Relaxed structures: Fm-3m CaS(100) on P21/c La2SiO5(10-1)

9 cells of CaS(100) on 2 of La2SiO5(10-1), with [02-1] along [111]; the film is strained by +4.6% and −4.5% in the plane and +0.3% along its normal. The learned potential PET-MAD placed the film on the substrate, for up to three pairs of terminations. DFT then relaxed up to 6 Å on each side of the interface, with the rest of the substrate held and the rest of the film rigid, and the same atoms of each slab alone.

The strained slab of Fm-3m CaS(100) alone (63 Ca and 63 S atoms), relaxed in r2SCAN+rVV10:
126
Lattice="7.5015 9.6815 0 -7.5015 9.6815 0 0 0 30.24" pbc="T T F"
S -0.402 1.014 6.565
S -2.902 4.241 6.565
S 0.432 6.392 6.565
S -5.402 7.468 6.565
S 3.765 8.544 6.565
S -2.069 9.62 6.565
S 1.265 11.771 6.565
S -4.569 12.847 6.565
S -1.235 14.998 6.565
Ca 0.017 3.703 6.662
Ca 3.349 5.854 6.663
Ca -2.485 6.93 6.662
Ca 0.85 9.081 6.662
Ca -4.985 10.157 6.662
Ca 4.184 11.233 6.662
Ca -1.65 12.309 6.662
Ca 1.683 14.46 6.663
Ca -0.819 17.687 6.662
Ca -0.402 1.014 9.417
S 0.013 3.704 9.441
Ca -2.903 4.241 9.417
S 3.347 5.855 9.441
Ca 0.43 6.393 9.417
S -2.488 6.931 9.441
Ca -5.404 7.468 9.417
Ca 3.765 8.544 9.418
S 0.846 9.082 9.441
Ca -2.069 9.62 9.417
S -4.988 10.158 9.441
S 4.18 11.234 9.441
Ca 1.264 11.772 9.418
S -1.654 12.309 9.441
Ca -4.57 12.847 9.418
S 1.68 14.461 9.441
Ca -1.236 14.999 9.417
S -0.821 17.688 9.441
S -0.406 1.015 12.27
Ca 0.011 3.704 12.27
S -2.906 4.242 12.27
Ca 3.345 5.856 12.27
S 0.427 6.394 12.27
Ca -2.49 6.931 12.27
S -5.407 7.469 12.27
S 3.761 8.545 12.27
Ca 0.844 9.083 12.27
S -2.073 9.621 12.27
Ca -4.99 10.159 12.27
Ca 4.178 11.234 12.27
S 1.261 11.772 12.27
Ca -1.656 12.31 12.27
S -4.574 12.848 12.27
Ca 1.678 14.461 12.27
S -1.239 14.999 12.27
Ca -0.823 17.689 12.27
Ca -0.406 1.015 15.122
S 0.011 3.704 15.122
Ca -2.906 4.242 15.122
S 3.345 5.856 15.122
Ca 0.427 6.394 15.122
S -2.49 6.931 15.122
Ca -5.407 7.469 15.122
Ca 3.761 8.545 15.122
S 0.844 9.083 15.122
Ca -2.073 9.621 15.122
S -4.99 10.159 15.122
S 4.178 11.234 15.122
Ca 1.261 11.772 15.122
S -1.656 12.31 15.122
Ca -4.574 12.848 15.122
S 1.678 14.461 15.122
Ca -1.239 14.999 15.122
S -0.823 17.689 15.122
S -0.406 1.015 17.973
Ca 0.011 3.704 17.973
S -2.906 4.242 17.973
Ca 3.345 5.856 17.973
S 0.427 6.394 17.973
Ca -2.49 6.931 17.973
S -5.407 7.469 17.973
S 3.761 8.545 17.973
Ca 0.844 9.083 17.973
S -2.073 9.621 17.973
Ca -4.99 10.159 17.973
Ca 4.178 11.234 17.973
S 1.261 11.772 17.973
Ca -1.656 12.31 17.973
S -4.574 12.848 17.973
Ca 1.678 14.461 17.973
S -1.239 14.999 17.973
Ca -0.823 17.689 17.973
Ca -0.398 1.012 20.833
S 0.012 3.704 20.797
Ca -2.899 4.239 20.833
S 3.345 5.856 20.797
Ca 0.435 6.391 20.833
S -2.489 6.931 20.797
Ca -5.399 7.467 20.833
Ca 3.769 8.542 20.833
S 0.845 9.083 20.797
Ca -2.065 9.618 20.833
S -4.989 10.158 20.797
S 4.179 11.234 20.797
Ca 1.269 11.77 20.833
S -1.655 12.31 20.797
Ca -4.566 12.845 20.833
S 1.679 14.461 20.797
Ca -1.231 14.997 20.833
S -0.822 17.689 20.797
Ca 0.018 3.702 23.591
Ca 3.352 5.854 23.591
Ca -2.483 6.929 23.591
Ca 0.851 9.081 23.591
Ca -4.983 10.156 23.591
Ca 4.186 11.232 23.591
Ca -1.649 12.308 23.591
Ca 1.685 14.459 23.591
Ca -0.815 17.686 23.591
S -0.4 1.014 23.677
S -2.9 4.241 23.677
S 0.434 6.393 23.677
S -5.401 7.468 23.677
S 3.768 8.544 23.677
S -2.067 9.62 23.677
S 1.267 11.771 23.677
S -4.567 12.847 23.677
S -1.233 14.999 23.677
